Relaxed structures from a DFT study of the aqueous oxidation of the Ge-Si bond of Ge(SiH3)(OH)2-SiH3 (a cluster model of SiGe) by peracetic acid with HF; 3 further explicit waters, its parts already together, multistep oxidation

They can include metastable forms and fragments. Learned potentials proposed many of the starting structures.

The reactants' complex (2 C, 1 F, 1 Ge, 19 H, 8 O and 2 Si atoms, singlet), relaxed in B3LYP-D4 in a continuum of water:
33
pbc="F F F"
O -0.143 -1.704 -0.466
Ge -1.58 -0.612 -0.171
O -0.835 0.747 0.853
Si -2.16 0.255 -2.337
Si -3.131 -1.65 1.351
O 2.124 -0.486 -0.749
O 2.043 0.3 -1.937
C 1.572 1.553 -1.732
C 1.667 2.359 -2.989
O 1.15 1.944 -0.663
F -2.262 2.394 1.993
O 0.69 -0.422 2.931
O 3.048 0.473 1.742
O 0.36 -2.921 1.888
H 0.064 -2.246 0.345
H -0.095 1.191 0.378
H -3.021 1.448 -2.15
H -2.895 -0.796 -3.082
H -0.917 0.621 -3.057
H -3.342 -3.053 0.92
H -4.411 -0.903 1.305
H -2.555 -1.603 2.716
H 1.212 -0.948 -0.693
H 2.517 3.052 -2.878
H 1.831 1.727 -3.871
H 0.748 2.95 -3.1
H -1.689 1.734 1.521
H 0.079 0.013 2.298
H 1.577 -0.129 2.618
H 2.778 0.236 0.829
H 3.842 -0.057 1.911
H 0.535 -2.061 2.354
H 1.199 -3.405 1.92

The products' complex (2 C, 1 F, 1 Ge, 19 H, 8 O and 2 Si atoms, singlet), relaxed in B3LYP-D4 in a continuum of water:
33
pbc="F F F"
O -1.545 -0.384 0.75
Ge -1.768 0.196 -0.95
O -1.98 1.975 -0.922
Si -3.515 -0.87 -2.184
Si 1.093 0.713 -2.296
O -0.131 -0.141 -1.6
O 2.721 0.438 1.648
C 3.232 -0.192 0.72
C 4.561 0.159 0.119
O 2.659 -1.241 0.168
F -0.193 3.195 0.777
O 0.164 1.235 2.083
O 0.481 -2.119 1.273
O -3.874 -1.035 1.934
H 0.29 -2.992 0.897
H -1.343 2.441 -0.335
H -4.8 -0.548 -1.526
H -3.47 -0.341 -3.566
H -3.246 -2.325 -2.156
H 1.823 1.517 -1.286
H 2.023 -0.255 -2.923
H 0.567 1.631 -3.338
H -2.4 -0.604 1.214
H 4.957 1.078 0.566
H 4.449 0.282 -0.969
H 5.263 -0.673 0.285
H 0.002 2.345 1.368
H 1.064 0.858 1.919
H -0.478 0.596 1.678
H -0.301 -1.557 1.048
H 1.788 -1.513 0.624
H -4.348 -0.262 2.28
H -3.746 -1.609 2.707

An intermediate (2 C, 1 F, 1 Ge, 19 H, 8 O and 2 Si atoms, singlet), relaxed in B3LYP-D4 in a continuum of water:
33
pbc="F F F"
O -1.784 -1.413 0.425
Ge -0.09 -0.714 -0.804
O 0.726 -0.292 0.83
Si -1.471 1.057 -1.666
Si 0.19 -2.991 -1.514
O 1.561 -0.197 -1.784
O 1.695 1.223 -1.992
C 2.424 1.852 -1.053
C 2.668 3.281 -1.427
O 2.826 1.304 -0.04
F 1.141 -1.912 2.575
O -0.551 1.803 2.143
O -1.208 -3.277 2.29
O -2.955 0.57 1.788
H -2.267 -0.693 0.921
H 1.587 0.14 0.626
H -1.145 2.321 -0.964
H -2.899 0.721 -1.46
H -1.192 1.191 -3.116
H 0.039 -3.889 -0.345
H 1.526 -3.17 -2.129
H -0.868 -3.28 -2.513
H -1.589 -2.121 1.099
H 2.558 3.908 -0.531
H 3.708 3.364 -1.783
H 1.989 3.616 -2.222
H 0.962 -1.24 1.828
H -0.06 1.084 1.682
H -0.44 2.581 1.575
H -1.054 -4.134 1.863
H -0.313 -2.937 2.502
H -3.559 1.111 1.257
H -2.155 1.135 1.939

An intermediate (2 C, 1 F, 1 Ge, 19 H, 8 O and 2 Si atoms, singlet), relaxed in B3LYP-D4 in a continuum of water:
33
pbc="F F F"
O -1.708 -0.256 1.202
Ge -1.4 1.349 0.3
O -2.853 1.263 -0.865
Si -1.954 3.083 1.894
Si 0.566 1.353 -1.161
O 1.25 0.387 0.412
O 2.646 0.049 0.249
C 2.867 -1.251 0.065
C 4.329 -1.55 -0.081
O 1.987 -2.101 0.033
F -2.844 -0.002 -2.904
O 0.433 -0.202 2.977
O -0.626 -2.185 -0.023
O -1.268 -2.161 -2.497
H 0.369 -2.027 0.026
H -3.717 1.218 -0.423
H -1.016 2.982 3.041
H -1.809 4.412 1.249
H -3.35 2.905 2.37
H 1.588 2.413 -0.94
H 0.983 0.197 -2.002
H -0.242 2.09 -2.241
H -1.148 -0.275 2.015
H 4.63 -2.209 0.748
H 4.938 -0.638 -0.072
H 4.479 -2.098 -1.023
H -2.854 0.538 -2.027
H 0.498 0.589 3.532
H 0.864 0.047 2.125
H -0.897 -2.173 -1.016
H -1.105 -1.398 0.468
H -1.772 -2.952 -2.745
H -1.862 -1.399 -2.688
